Relaxed crystal structures

BaN (C2/m), relaxed in HSE06:
{"group": "C2/m", "cell": {"a": 8.084, "b": 4.012, "c": 8.306, "beta": 113.62}, "sites": [["Ba", "4i", 0.7245, 0, 0.1927], ["N", "4i", 0.946, 0, 0.041]]}

BaN (C2/m), relaxed in r2SCAN:
{"group": "C2/m", "cell": {"a": 8.011, "b": 4.039, "c": 8.317, "beta": 113.66}, "sites": [["Ba", "4i", 0.7227, 0, 0.1949], ["N", "4i", 0.9469, 0, 0.0429]]}
